Relaxed structures from a DFT study of Ti(C5Me5)(OMe)3 adsorbed on α-cristobalite SiO2(101) with 4.9 single silanols per nm²

They can include metastable forms and reference structures, such as a clean host or a free molecule. Learned potentials proposed many of the starting structures, and made any amorphous part.

A slab (C13H40O67Si32Ti), relaxed in r2SCAN+rVV10 with the first 40 atoms held:
153
Lattice="12.8567 0 0 -2.0524 12.6918 0 0 0 32" pbc="T T F"
H 7.08 2.814 5
H 3.353 5.987 5
H -0.375 9.16 5
H 8.755 12.333 5
H 1.73 0.184 5.474
H 10.859 3.357 5.474
H 7.132 6.53 5.474
H 3.405 9.703 5.474
O 5.86 1.102 6.332
O 2.133 4.275 6.332
O 11.262 7.448 6.332
O 7.535 10.621 6.332
Si 6.589 2.542 6.355
Si 2.862 5.715 6.355
Si -0.866 8.888 6.355
Si 8.264 12.061 6.355
Si 2.254 0.294 6.843
O 9.267 0.518 6.773
Si 11.383 3.467 6.843
O 5.539 3.691 6.773
Si 7.656 6.64 6.843
O 1.812 6.864 6.773
Si 3.929 9.813 6.843
O 10.941 10.037 6.773
O 0 2.816 6.898
O 9.129 5.989 6.898
O 5.402 9.162 6.898
O 1.675 12.335 6.898
Si 5.232 0.017 7.345
O 2.383 1.84 7.29
Si 1.505 3.19 7.345
O 11.512 5.013 7.29
Si 10.634 6.363 7.345
O 7.785 8.186 7.29
Si 6.907 9.536 7.345
O 4.058 11.358 7.29
O 7.806 2.577 7.414
O 4.078 5.75 7.414
O 0.351 8.923 7.414
O 9.48 12.096 7.414
Si 9.109 1.721 7.848
Si 5.379 4.892 7.849
Si 10.773 11.237 7.848
O 10.407 2.68 7.862
O 6.679 5.849 7.863
Si 1.65 8.066 7.855
O 2.954 9.018 7.864
O -0.775 12.187 7.866
O 5.249 0.637 8.84
O 1.537 3.825 8.827
O 10.664 7.009 8.822
O 6.929 10.159 8.83
O 8.95 1.147 9.348
O 5.204 4.302 9.343
O 10.507 10.66 9.33
O 1.457 7.503 9.359
O 0.098 2.14 10.239
O 9.179 5.361 10.22
O 1.745 11.665 10.248
Si 4.595 0.38 10.296
Si 0.874 3.562 10.268
Si 9.986 6.764 10.258
O 5.458 8.555 10.31
Si 6.27 9.957 10.286
O -0.15 4.766 10.604
O 8.975 7.97 10.603
O 5.292 11.199 10.589
O 3.602 1.605 10.656
Si 11.049 10.835 10.843
Si 9.43 1.386 10.875
Si 5.675 4.537 10.873
Si 1.927 7.698 10.897
O -0.344 10.175 10.943
O 3.396 7.078 11.134
O 10.889 0.759 11.159
O 9.555 2.958 11.227
O 7.143 3.92 11.152
O 5.79 6.107 11.218
O -1.654 12.394 11.237
O 2.032 9.256 11.316
Si 1.155 10.62 11.347
O 5.746 0.368 11.436
Si 12.45 1.092 11.376
O 2.024 3.574 11.404
Si 8.692 4.313 11.361
O 11.142 6.75 11.39
Si 4.938 7.469 11.399
O 7.443 9.964 11.399
Si -0.388 5.894 11.742
O 8.352 0.661 11.825
Si 3.365 2.748 11.781
O 4.623 3.768 11.829
O 0.877 6.896 11.838
Si 8.75 9.088 11.757
O 10.032 10.07 11.844
Si 5.081 12.288 11.774
O -0.145 1.754 12.845
O 8.924 4.989 12.831
O 1.148 11.317 12.797
O 5.101 8.053 12.906
H 9.842 4.976 13.14
H 0.769 1.705 13.161
O 3.038 2.115 13.238
O -0.737 5.169 13.163
H 5.997 8.284 13.183
O 8.416 8.359 13.175
O 5.059 11.601 13.227
H 6.123 2.089 13.26
H -0.356 4.296 13.309
H 8.698 7.442 13.272
H 1.871 11.184 13.45
H 4.257 11.173 13.593
H 3.692 1.556 13.692
H 2.203 9.026 14.009
C 6.021 2.115 14.347
H 5.529 3.051 14.627
O 2.96 10.825 14.667
H 8.485 0.112 14.754
O 5.244 1.014 14.777
H 7.018 2.083 14.786
C 2.608 9.469 14.921
H 0.232 12.139 14.904
H 5.84 10.17 15.077
H 3.488 8.894 15.212
H 2.257 1.01 15.75
H 1.851 9.415 15.709
C 8.621 0.332 15.814
H 8.799 1.401 15.927
Ti 3.138 12.272 15.898
C 0.27 12.617 15.888
H 7.482 12.51 16.13
C 5.796 10.059 16.162
H 5.351 9.093 16.395
H 6.831 10.033 16.518
H -0.597 12.289 16.469
O 1.448 12.283 16.6
C 5.419 12.557 16.646
C 5.065 11.187 16.811
H 7.376 2.603 17.029
C 6.626 0.639 17.488
H 5.676 2.577 17.485
C 6.65 2.121 17.682
H 3.6 9.004 17.719
C 4.011 11.116 17.765
C 3.712 12.44 18.185
C 3.338 9.892 18.292
H 2.251 9.996 18.275
H 6.917 2.367 18.713
H 4.489 1.179 19.142
H 1.778 12.241 19.077
C 4.749 0.123 19.207
H 3.628 9.713 19.331
H 3.076 12.626 20.216

A slab (C13H40O67Si32Ti), relaxed in r2SCAN+rVV10 with the first 40 atoms held:
153
Lattice="12.8567 0 0 -2.0524 12.6918 0 0 0 32" pbc="T T F"
H 7.08 2.814 5
H 3.353 5.987 5
H -0.375 9.16 5
H 8.755 12.333 5
H 1.73 0.184 5.474
H 10.859 3.357 5.474
H 7.132 6.53 5.474
H 3.405 9.703 5.474
O 5.86 1.102 6.332
O 2.133 4.275 6.332
O 11.262 7.448 6.332
O 7.535 10.621 6.332
Si 6.589 2.542 6.355
Si 2.862 5.715 6.355
Si -0.866 8.888 6.355
Si 8.264 12.061 6.355
Si 2.254 0.294 6.843
O 9.267 0.518 6.773
Si 11.383 3.467 6.843
O 5.539 3.691 6.773
Si 7.656 6.64 6.843
O 1.812 6.864 6.773
Si 3.929 9.813 6.843
O 10.941 10.037 6.773
O 0 2.816 6.898
O 9.129 5.989 6.898
O 5.402 9.162 6.898
O 1.675 12.335 6.898
Si 5.232 0.017 7.345
O 2.383 1.84 7.29
Si 1.505 3.19 7.345
O 11.512 5.013 7.29
Si 10.634 6.363 7.345
O 7.785 8.186 7.29
Si 6.907 9.536 7.345
O 4.058 11.358 7.29
O 7.806 2.577 7.414
O 4.078 5.75 7.414
O 0.351 8.923 7.414
O 9.48 12.096 7.414
Si 9.107 1.719 7.849
Si 1.643 8.064 7.846
Si 10.784 11.24 7.848
O 10.407 2.675 7.864
Si 5.377 4.892 7.854
O 6.681 5.845 7.864
O 2.953 9.011 7.867
O -0.775 12.199 7.862
O 5.268 0.656 8.823
O 1.544 3.834 8.822
O 10.648 6.988 8.832
O 6.929 10.146 8.847
O 8.929 1.128 9.342
O 1.358 7.488 9.326
O 10.63 10.666 9.348
O 5.181 4.32 9.354
O 0.065 2.17 10.207
O 1.802 11.634 10.224
Si 4.612 0.374 10.264
Si 0.869 3.574 10.255
O 9.202 5.365 10.304
Si 10.009 6.77 10.296
O 5.497 8.475 10.263
Si 6.291 9.886 10.311
O 3.573 1.563 10.608
O -0.147 4.775 10.604
O 9.029 7.998 10.645
O 5.291 11.106 10.674
Si 1.923 7.645 10.83
Si 9.409 1.355 10.87
Si 5.657 4.506 10.891
O 3.386 6.98 10.885
Si -1.739 10.898 10.874
O 10.879 0.737 11.137
O 7.13 3.889 11.117
O -0.276 10.274 11.148
O 9.526 2.922 11.225
O 2.083 9.199 11.245
O -1.616 12.469 11.234
O 5.759 6.062 11.314
Si 4.874 7.421 11.332
O 5.764 0.394 11.394
Si 12.426 1.13 11.351
O 2.022 3.557 11.39
Si 8.669 4.283 11.39
O 11.189 6.765 11.402
Si 1.286 10.597 11.366
O 7.44 9.871 11.454
Si 3.346 2.696 11.742
O 8.363 0.582 11.831
O 4.614 3.694 11.833
Si -0.36 5.89 11.76
O 0.922 6.874 11.843
Si 8.827 9.107 11.816
O 10.049 10.168 11.827
Si 5.046 12.258 11.789
O -0.208 1.821 12.818
O 4.797 8.091 12.792
O 1.553 11.27 12.831
O 8.811 4.875 12.896
H 0.708 1.806 13.133
H 2.475 11.247 13.129
O 3.004 1.975 13.166
H -0.45 4.221 13.242
O -0.671 5.158 13.181
H 9.689 5.161 13.174
O 4.709 11.646 13.249
H 3.362 1.089 13.293
O 8.821 8.465 13.29
H 5.541 8.017 13.424
H 7.635 11.939 13.376
H 8.014 8.077 13.691
H 5.396 11.145 13.738
H 6.578 5.769 13.911
H 8.807 10.94 14.249
C 7.852 11.461 14.332
H 2.924 9.01 14.389
O 6.816 10.553 14.648
O 6.673 7.676 14.674
C 6.309 6.308 14.821
H 5.23 6.22 14.987
H 7.925 12.239 15.097
C 3.155 9.357 15.401
H 2.842 10.401 15.501
O 4.529 9.244 15.621
H 6.841 5.852 15.658
Ti 6.3 9.192 15.762
H 9.822 9.515 15.765
H 8.964 6.986 15.963
H 2.596 8.753 16.123
H 9.629 11.057 16.598
C 9.56 9.978 16.72
C 8.728 7.044 17.029
H 6.314 12.282 17.085
C 8.211 9.55 17.194
H 8.299 6.091 17.334
C 7.826 8.191 17.341
H 10.325 9.677 17.442
H 8.04 12.3 17.437
H 9.676 7.162 17.559
C 7.134 10.364 17.648
H 4.705 6.978 17.731
C 7.09 11.855 17.727
H 6.178 6.032 17.908
C 6.504 8.158 17.869
C 6.083 9.504 18.063
C 5.687 6.955 18.212
H 4.45 10.891 18.229
H 3.995 9.204 18.45
C 4.778 9.937 18.643
H 6.873 12.175 18.75
H 5.516 6.901 19.291
H 4.859 10.058 19.729

A slab (C13H40O67Si32Ti), relaxed in r2SCAN+rVV10 with the first 40 atoms held:
153
Lattice="12.8567 0 0 -2.0524 12.6918 0 0 0 32" pbc="T T F"
H 7.08 2.814 5
H 3.353 5.987 5
H -0.375 9.16 5
H 8.755 12.333 5
H 1.73 0.184 5.474
H 10.859 3.357 5.474
H 7.132 6.53 5.474
H 3.405 9.703 5.474
O 5.86 1.102 6.332
O 2.133 4.275 6.332
O 11.262 7.448 6.332
O 7.535 10.621 6.332
Si 6.589 2.542 6.355
Si 2.862 5.715 6.355
Si -0.866 8.888 6.355
Si 8.264 12.061 6.355
Si 2.254 0.294 6.843
O 9.267 0.518 6.773
Si 11.383 3.467 6.843
O 5.539 3.691 6.773
Si 7.656 6.64 6.843
O 1.812 6.864 6.773
Si 3.929 9.813 6.843
O 10.941 10.037 6.773
O 0 2.816 6.898
O 9.129 5.989 6.898
O 5.402 9.162 6.898
O 1.675 12.335 6.898
Si 5.232 0.017 7.345
O 2.383 1.84 7.29
Si 1.505 3.19 7.345
O 11.512 5.013 7.29
Si 10.634 6.363 7.345
O 7.785 8.186 7.29
Si 6.907 9.536 7.345
O 4.058 11.358 7.29
O 7.806 2.577 7.414
O 4.078 5.75 7.414
O 0.351 8.923 7.414
O 9.48 12.096 7.414
Si 9.107 1.719 7.849
Si 1.642 8.063 7.846
Si 10.784 11.24 7.848
O 10.407 2.675 7.864
Si 5.377 4.892 7.854
O 6.681 5.845 7.864
O 2.953 9.011 7.867
O -0.775 12.199 7.862
O 5.268 0.655 8.824
O 1.543 3.835 8.822
O 10.649 6.989 8.832
O 6.928 10.146 8.847
O 8.931 1.125 9.341
O 1.354 7.488 9.325
O 10.63 10.666 9.348
O 5.184 4.322 9.356
O 0.065 2.17 10.207
O 1.802 11.636 10.228
Si 4.613 0.375 10.265
Si 0.868 3.575 10.255
O 9.2 5.368 10.304
Si 10.008 6.773 10.294
O 5.495 8.478 10.266
Si 6.29 9.888 10.311
O 3.575 1.565 10.608
O -0.148 4.775 10.605
O 9.028 8.002 10.64
O 5.291 11.109 10.674
Si 1.922 7.644 10.829
Si 9.41 1.355 10.869
Si 5.658 4.511 10.894
O 3.384 6.977 10.879
Si -1.737 10.898 10.873
O 10.88 0.738 11.139
O 7.13 3.894 11.124
O -0.275 10.274 11.148
O 9.526 2.924 11.219
O 2.084 9.199 11.242
O -1.615 12.469 11.232
O 5.757 6.067 11.318
Si 4.868 7.424 11.332
O 5.764 0.395 11.396
Si 12.427 1.13 11.351
O 2.022 3.558 11.39
Si 8.672 4.285 11.39
O 11.189 6.769 11.4
Si 1.287 10.595 11.367
O 7.44 9.875 11.453
Si 3.346 2.699 11.742
O 8.363 0.586 11.831
O 4.614 3.697 11.834
Si -0.362 5.892 11.759
O 0.921 6.873 11.843
Si 8.828 9.109 11.812
O 10.05 10.17 11.827
Si 5.048 12.26 11.791
O -0.204 1.819 12.818
O 4.781 8.095 12.792
O 1.554 11.263 12.835
O 8.824 4.872 12.897
H 0.712 1.804 13.131
H 2.476 11.238 13.134
O 3.002 1.978 13.166
H -0.446 4.229 13.248
H 9.708 5.141 13.174
O -0.679 5.162 13.18
H 3.367 1.095 13.297
O 8.82 8.465 13.285
O 4.715 11.648 13.251
H 5.527 8.022 13.423
H 7.639 11.945 13.368
H 8.012 8.07 13.677
H 5.405 11.153 13.741
H 6.643 5.747 13.93
H 8.819 10.943 14.228
C 7.865 11.465 14.321
H 2.926 9.031 14.457
O 6.832 10.557 14.645
O 6.664 7.673 14.65
C 6.298 6.306 14.801
H 5.21 6.215 14.882
H 7.946 12.241 15.087
C 3.185 9.398 15.455
H 2.898 10.452 15.534
H 6.76 5.874 15.69
O 4.559 9.259 15.654
H 9.859 9.473 15.675
Ti 6.333 9.187 15.755
H 8.968 6.945 15.856
H 2.626 8.826 16.203
H 9.703 11.007 16.531
C 9.625 9.927 16.642
C 8.772 6.998 16.93
C 8.283 9.506 17.143
H 6.409 12.261 17.131
H 8.349 6.045 17.244
C 7.888 8.149 17.282
H 10.404 9.609 17.342
H 9.74 7.107 17.426
H 8.146 12.253 17.419
H 4.813 6.896 17.644
C 7.227 10.324 17.633
C 7.202 11.815 17.737
C 6.581 8.122 17.843
H 6.288 5.997 17.979
C 6.176 9.47 18.062
C 5.759 6.924 18.193
H 4.555 10.864 18.269
H 4.096 9.178 18.491
C 4.887 9.906 18.673
H 7.027 12.121 18.771
H 5.511 6.926 19.258
H 4.988 10.023 19.757

A slab (C13H40O67Si32Ti), relaxed in r2SCAN+rVV10 with the first 40 atoms held:
153
Lattice="12.8567 0 0 -2.0524 12.6918 0 0 0 32" pbc="T T F"
H 7.08 2.814 5
H 3.353 5.987 5
H -0.375 9.16 5
H 8.755 12.333 5
H 1.73 0.184 5.474
H 10.859 3.357 5.474
H 7.132 6.53 5.474
H 3.405 9.703 5.474
O 5.86 1.102 6.332
O 2.133 4.275 6.332
O 11.262 7.448 6.332
O 7.535 10.621 6.332
Si 6.589 2.542 6.355
Si 2.862 5.715 6.355
Si -0.866 8.888 6.355
Si 8.264 12.061 6.355
Si 2.254 0.294 6.843
O 9.267 0.518 6.773
Si 11.383 3.467 6.843
O 5.539 3.691 6.773
Si 7.656 6.64 6.843
O 1.812 6.864 6.773
Si 3.929 9.813 6.843
O 10.941 10.037 6.773
O 0 2.816 6.898
O 9.129 5.989 6.898
O 5.402 9.162 6.898
O 1.675 12.335 6.898
Si 5.232 0.017 7.345
O 2.383 1.84 7.29
Si 1.505 3.19 7.345
O 11.512 5.013 7.29
Si 10.634 6.363 7.345
O 7.785 8.186 7.29
Si 6.907 9.536 7.345
O 4.058 11.358 7.29
O 7.806 2.577 7.414
O 4.078 5.75 7.414
O 0.351 8.923 7.414
O 9.48 12.096 7.414
Si 5.38 4.894 7.848
Si 9.107 1.72 7.85
O 10.408 2.677 7.864
O 6.68 5.851 7.862
Si 1.65 8.066 7.855
O 2.954 9.019 7.863
Si 10.777 11.236 7.853
O -0.776 12.191 7.864
O 5.238 0.64 8.83
O 1.527 3.814 8.835
O 10.673 7.009 8.819
O 6.906 10.185 8.824
O 5.208 4.313 9.343
O 10.556 10.657 9.344
O 8.932 1.156 9.355
O 1.456 7.502 9.358
O 9.186 5.365 10.224
Si 4.562 0.416 10.276
O 0.06 2.163 10.263
Si 0.857 3.573 10.279
Si 9.988 6.772 10.252
O 5.43 8.566 10.264
Si 6.246 9.965 10.276
O 1.71 11.703 10.29
O 3.578 1.659 10.586
O -0.152 4.793 10.604
O 8.973 7.982 10.57
O 5.259 11.193 10.633
Si 9.407 1.396 10.885
Si 5.675 4.556 10.873
Si 1.926 7.713 10.896
Si 11.056 10.848 10.874
O 3.394 7.085 11.134
O -0.336 10.214 11.067
O 10.858 0.757 11.171
O 9.54 2.964 11.244
O 7.141 3.942 11.157
O 5.795 6.129 11.216
O 2.051 9.272 11.29
O -1.678 12.414 11.252
O 5.732 0.443 11.389
Si 12.417 1.105 11.393
O 2.001 3.579 11.425
Si 8.688 4.329 11.37
O 11.137 6.775 11.391
Si 4.934 7.487 11.375
O 7.423 9.953 11.384
Si 1.188 10.64 11.413
Si -0.392 5.919 11.744
Si 8.738 9.083 11.735
O 8.328 0.669 11.844
Si 3.362 2.765 11.752
O 4.606 3.799 11.816
O 0.872 6.921 11.839
O 10.007 10.078 11.841
Si 5.03 12.341 11.756
O 8.927 5.013 12.835
O -0.197 1.759 12.868
O 5.133 8.124 12.86
O 1.309 11.3 12.87
O 8.394 8.323 13.136
H 0.698 1.663 13.22
O 3.104 2.062 13.191
H 9.841 4.985 13.154
O -0.75 5.199 13.163
H 8.705 7.415 13.231
H 6.047 8.187 13.169
O 4.889 11.622 13.218
H -0.337 4.348 13.344
H 4.409 10.779 13.284
H 3.8 1.477 13.527
H 2.034 11.102 13.519
H 7.606 12.155 13.706
H 7.159 10.471 13.968
H 5.21 3.123 14.23
O 5.965 1.208 14.327
H 8.96 1.699 14.386
H 6.957 3.016 14.45
C 7.484 11.383 14.464
C 6.003 2.561 14.729
O 3.126 10.814 14.747
H 8.472 11.183 14.895
H 1.6 9.462 15.029
H 5.312 9.1 15.272
Ti 4.164 12.355 15.328
H 1.185 12.555 15.273
C 9.109 1.614 15.466
C 6.539 11.789 15.54
H 10.188 1.535 15.634
C 2.417 9.927 15.591
H 3.558 1.53 15.798
H 5.867 2.66 15.813
H 8.768 2.54 15.927
C 8.411 0.418 16.027
H 3.075 9.132 15.954
C 3.589 0.48 16.112
H 6.82 9.028 16.176
C 5.797 9.412 16.201
C 5.803 10.897 16.365
O 4.879 0.125 16.539
H 1.999 10.457 16.453
H 2.884 0.354 16.941
H 5.279 8.921 17.024
C 7.573 0.345 17.169
C 5.176 11.665 17.378
H 7.44 2.432 17.662
C 7.157 1.46 18.065
H 6.075 1.453 18.216
H 4.024 10.14 18.36
C 4.348 11.169 18.512
H 3.458 11.788 18.637
H 7.63 1.361 19.046
H 4.916 11.204 19.448
